Relaxed surfaces of S3Mg2Be8Se7 (P-4m2)

Miller indices refer to the conventional cell with roughly a = 3.7 Å, c = 26.4 Å. A slab's termination, or an adsorbate's site, needn't be the most stable one. Unless it was free, the lattice is the bulk crystal's, which may come from another functional.

A (100) slab (24 Be, 6 Mg, 9 S and 21 Se atoms), relaxed in r2SCAN+rVV10 with the first 20 atoms held:
60
Lattice="3.6679 0 0 0 26.4159 0 0 0 23.4898" pbc="T T F"
S 0 0 10.828
Mg 1.834 1.549 10.828
Se 0 5.537 10.828
Be 1.834 6.813 10.828
Se 0 10.65 10.828
Be 1.834 11.929 10.828
Se 0 15.766 10.828
Be 1.834 17.044 10.828
Se 0 20.879 10.828
Be 1.834 22.165 10.828
S 1.834 3.112 12.662
Be 0 4.251 12.662
Se 1.834 8.093 12.662
Be 0 9.371 12.662
Se 1.834 13.208 12.662
Be 0 14.487 12.662
Se 1.834 18.323 12.662
Be 0 19.603 12.662
S 1.834 23.304 12.662
Mg 0 24.867 12.662
S 0 26.348 6.846
Se 0 5.483 7.051
Se 0 10.589 7.063
Se 0 15.705 7.066
Se 0 20.913 7.116
Mg 1.834 1.292 7.273
Be 1.834 6.482 7.589
Be 1.834 11.593 7.596
Be 1.834 16.71 7.597
Be 1.834 21.884 7.737
Mg 0 24.975 8.812
S 1.834 3.08 8.906
Be 0 4.248 8.926
Be 0 9.397 8.945
Be 0 14.512 8.948
Be 0 19.641 8.946
Se 1.834 8.111 9.005
Se 1.834 13.227 9.007
Se 1.834 18.351 9
S 1.834 23.4 9.101
Se 0 5.549 14.497
Be 1.834 6.834 14.547
Se 0 10.67 14.481
Be 1.834 11.954 14.544
Se 0 15.784 14.481
Be 1.834 17.07 14.543
Se 0 20.884 14.462
Be 1.834 22.181 14.51
S 0 0.028 14.592
Mg 1.834 1.611 14.65
Be 0 9.035 15.894
Be 0 14.15 15.892
Be 0 19.264 15.882
Be 0 3.997 16.029
Mg 0 24.556 16.053
S 1.834 23.179 16.334
Se 1.834 8.034 16.428
Se 1.834 13.146 16.425
Se 1.834 18.261 16.424
S 1.834 3.159 16.529

A (1 1 10) slab (48 Be, 12 Mg, 18 S and 42 Se atoms), relaxed in r2SCAN+rVV10 with the first 40 atoms held:
120
Lattice="5.1872 0 0 0 37.0201 0 0 0 24.2326" pbc="T T F"
S 0 11.177 10.861
Be 3.89 5.811 11.044
Se 0 7.63 11.013
Be 3.89 9.456 10.989
Mg 3.89 13.201 11.031
Se 0 0.347 11.132
Be 3.89 2.168 11.103
Se 0 3.989 11.073
S 0 15.215 11.191
Se 0 30.083 11.25
Be 3.89 31.904 11.22
Se 0 33.725 11.191
Be 3.89 35.546 11.162
Be 3.89 24.619 11.338
Se 0 26.441 11.309
Be 3.89 28.262 11.279
Mg 3.89 17.229 11.351
Be 3.89 20.974 11.393
Se 0 22.8 11.369
S 0 19.253 11.521
S 2.594 9.36 12.712
Be 1.297 7.639 12.84
Se 2.594 2.172 12.924
Be 1.297 3.994 12.895
Se 2.594 5.813 12.864
Mg 1.297 11.384 12.882
Be 1.297 0.351 12.953
S 2.594 13.398 13.042
Se 2.594 31.908 13.042
Be 1.297 33.729 13.012
Se 2.594 35.55 12.983
Be 1.297 26.445 13.13
Se 2.594 28.266 13.1
Be 1.297 30.087 13.071
Mg 1.297 15.412 13.201
Be 1.297 19.157 13.244
Se 2.594 20.983 13.219
Be 1.297 22.802 13.188
Se 2.594 24.624 13.159
S 2.594 17.436 13.371
Se 5.176 11.264 7.221
S 4.906 14.827 7.179
S 0.052 19.069 7.235
Se 0.055 3.946 7.329
Se 0.046 7.596 7.272
Se 0.057 0.305 7.387
Se 0.059 33.691 7.445
Mg 4.073 17.031 7.533
Se 0.066 30.066 7.503
Se 0.105 26.465 7.559
Be 4.066 13.061 7.729
S 0.268 22.989 7.718
Be 4.225 5.777 7.832
Be 4.205 9.425 7.77
Mg 4.107 21.06 7.797
Be 4.228 2.134 7.891
Be 4.23 31.885 8.011
Be 4.228 35.516 7.951
Be 4.244 28.262 8.076
Be 4.371 24.632 8.161
S 2.49 12.988 9.045
Be 1.27 7.613 9.139
Be 1.23 11.258 9.086
Mg 1.215 15.047 9.071
Be 1.274 3.969 9.197
Se 2.571 5.791 9.224
Se 2.556 9.439 9.166
Be 1.274 0.327 9.257
Se 2.573 2.148 9.284
S 2.509 17.093 9.327
Be 1.274 33.709 9.316
Se 2.574 35.529 9.344
Mg 1.202 19.115 9.375
Be 1.308 26.436 9.436
Be 1.276 30.074 9.376
Se 2.576 31.893 9.404
Be 1.337 22.791 9.516
Se 2.643 24.624 9.508
Se 2.586 28.262 9.465
S 2.609 21.074 9.657
S 0.015 7.539 14.575
Se 0.05 3.989 14.725
Be 3.931 5.822 14.717
Se 5.18 0.351 14.768
Be 3.902 2.177 14.797
Se 5.169 33.74 14.828
Mg 3.795 9.498 14.857
S 5.103 11.52 14.905
Se 5.167 26.465 14.948
Se 5.168 30.104 14.888
Be 3.868 31.924 14.917
Be 3.87 35.559 14.857
Se 5.165 22.822 15.008
Be 3.867 24.644 15.035
Be 3.867 28.286 14.976
Be 3.823 17.355 15.147
Se 5.149 19.174 15.067
Be 3.864 21 15.094
Mg 3.809 13.566 15.161
S 5.083 15.625 15.187
Be 1.777 3.981 16.071
Be 1.65 0.351 16.156
Be 1.636 33.748 16.222
Be 1.634 26.479 16.341
Be 1.635 30.117 16.282
Mg 1.514 7.553 16.436
Be 1.632 22.836 16.401
S 2.861 5.624 16.515
Be 1.472 15.552 16.503
Be 1.611 19.188 16.463
Se 2.699 2.148 16.674
Mg 1.479 11.582 16.7
Se 2.659 35.567 16.729
Se 2.651 28.308 16.846
Se 2.653 31.942 16.787
Se 2.649 24.667 16.904
S 2.646 9.544 16.998
Se 2.582 17.349 17.012
Se 2.64 21.017 16.961
S 2.312 13.786 17.054

A (201) slab (48 Be, 12 Mg, 18 S and 42 Se atoms), relaxed in r2SCAN+rVV10 with the first 46 atoms held:
120
Lattice="3.6679 0 0 0 52.9589 0 0 0 25.2088" pbc="T T F"
Be 0 3.859 10.553
Se 0 31.622 10.642
Be 1.834 32.895 10.731
Se 1.834 7.692 10.819
Be 0 8.968 10.908
Se 0 36.723 10.996
Be 1.834 37.999 11.085
Se 1.834 12.795 11.173
Be 0 14.071 11.262
Se 0 41.826 11.351
Be 1.834 43.102 11.439
Se 1.834 17.898 11.528
Be 0 19.174 11.616
Se 0 46.928 11.705
Be 1.834 48.211 11.794
S 1.834 22.867 11.873
Mg 0 24.426 11.981
S 0 52.451 12.088
Mg 1.834 1.037 12.195
S 1.834 29.076 12.304
Be 0 30.212 12.383
Se 0 5.015 12.472
Be 1.834 6.289 12.56
Se 1.834 34.045 12.649
Be 0 35.32 12.737
Se 0 10.117 12.826
Be 1.834 11.392 12.914
Se 1.834 39.148 13.003
Be 0 40.423 13.092
Se 0 15.22 13.18
Be 1.834 16.495 13.269
Se 1.834 44.251 13.357
Be 0 45.527 13.446
Se 0 20.321 13.534
Be 1.834 21.604 13.623
S 1.834 49.219 13.702
Mg 0 50.779 13.81
S 0 25.844 13.918
Mg 1.834 27.39 14.025
S 1.834 2.469 14.133
Be 0 3.605 14.212
Se 0 31.368 14.301
Be 1.834 32.641 14.39
Se 1.834 7.438 14.478
Be 0 8.714 14.567
Se 0 36.469 14.655
Se 1.834 7.815 7.11
Se 0 36.847 7.289
Se 1.834 12.988 7.42
Se 0 42.021 7.6
Be 0 8.75 7.696
Se 1.834 18.097 7.773
Be 1.834 37.777 7.874
Be 0 13.943 8.017
Se 0 47.232 8.018
S 0 52.753 8.137
S 1.834 23.011 8.206
Be 1.834 42.977 8.195
Be 0 19.056 8.38
S 1.834 29.399 8.435
Mg 1.834 1.156 8.614
Mg 0 24.369 8.573
Be 1.834 48.159 8.703
Se 0 5.127 8.796
Be 1.834 6.36 8.841
Be 0 30.214 8.985
Se 1.834 34.17 8.988
Be 0 35.393 9.024
Se 0 10.369 9.175
Be 1.834 11.637 9.196
Se 1.834 39.4 9.355
Be 0 40.667 9.374
Se 0 15.488 9.537
Be 1.834 16.769 9.561
Se 1.834 44.531 9.707
Be 0 45.817 9.735
Se 0 20.579 9.909
Be 1.834 21.875 9.944
Mg 0 51.189 9.942
S 0 26.142 10.179
Mg 1.834 27.733 10.187
S 1.834 49.585 10.165
S 1.834 2.696 10.477
Se 1.834 12.56 14.833
Be 1.834 37.805 14.784
Be 0 13.843 14.97
Se 0 41.598 15.007
Be 1.834 42.881 15.147
Se 1.834 17.675 15.186
Be 0 18.955 15.323
Se 0 46.681 15.332
S 1.834 22.71 15.438
Be 1.834 47.965 15.46
Be 1.834 5.832 15.822
Mg 0 24.25 15.813
S 0 52.202 15.875
Mg 1.834 0.79 15.967
Be 0 34.861 15.984
Be 1.834 10.818 16.096
S 1.834 28.783 16.062
Be 0 29.928 16.083
Se 0 4.797 16.285
Be 0 39.877 16.291
Se 1.834 33.829 16.45
Be 1.834 15.942 16.47
Se 0 9.76 16.55
Be 0 44.97 16.639
Be 1.834 21.101 16.692
Se 1.834 38.822 16.761
Se 0 14.905 16.934
Se 1.834 43.936 17.115
Se 0 20.095 17.246
Mg 0 50.191 17.172
S 1.834 48.814 17.373
Mg 1.834 26.848 17.532
Be 0 3.031 17.597
Be 1.834 32.011 17.641
S 0 25.481 17.886
S 1.834 2.199 18.001
Se 0 31.017 18.092

A (101) slab (24 Be, 6 Mg, 9 S and 21 Se atoms), relaxed in r2SCAN+rVV10 with the first 20 atoms held:
60
Lattice="3.6679 0 0 0 26.6693 0 0 0 24.6916" pbc="T T F"
Se 0 15.111 10.793
S 1.834 2.326 10.869
Be 0 3.453 11.026
Be 1.834 16.378 10.969
Se 0 20.176 11.496
Se 1.834 7.259 11.554
Be 0 8.526 11.73
Be 1.834 21.45 11.673
Se 1.834 12.326 12.258
S 0 25.66 12.258
Be 0 13.592 12.434
Mg 1.834 0.525 12.471
Se 0 4.475 13.019
Se 1.834 17.392 12.961
Be 0 18.66 13.137
Be 1.834 5.74 13.195
S 1.834 22.326 13.646
Se 0 9.54 13.723
Be 1.834 10.807 13.898
Mg 0 23.874 13.861
S 1.834 2.969 7.059
Se 0 15.539 7.088
Be 0 3.665 7.655
Be 1.834 16.42 7.742
Se 1.834 7.733 7.825
Se 0 20.744 7.851
S 0 26.223 8.405
Be 0 8.65 8.488
Se 1.834 12.745 8.54
Mg 1.834 1.024 8.567
Be 1.834 21.615 8.599
Be 0 13.959 8.699
Se 1.834 17.919 9.344
Se 0 5.004 9.415
Be 0 19.186 9.434
Be 1.834 6.258 9.48
Mg 0 24.541 9.992
Se 0 10.057 10.137
Be 1.834 11.353 10.148
S 1.834 22.923 10.178
Se 0 14.675 14.438
S 1.834 1.826 14.591
Be 0 3.008 14.712
Be 1.834 15.963 14.659
Se 0 19.678 15.098
Se 1.834 6.782 15.201
Be 1.834 20.934 15.294
Be 0 8.035 15.389
Be 0 12.952 15.619
Mg 1.834 26.541 15.86
Se 1.834 11.887 16.018
S 0 25.093 16.156
Be 0 17.902 16.306
Be 1.834 4.982 16.378
Se 1.834 16.838 16.72
Se 0 3.916 16.781
Be 1.834 9.987 17.077
Mg 0 22.926 17.191
S 1.834 21.572 17.315
Se 0 8.96 17.463
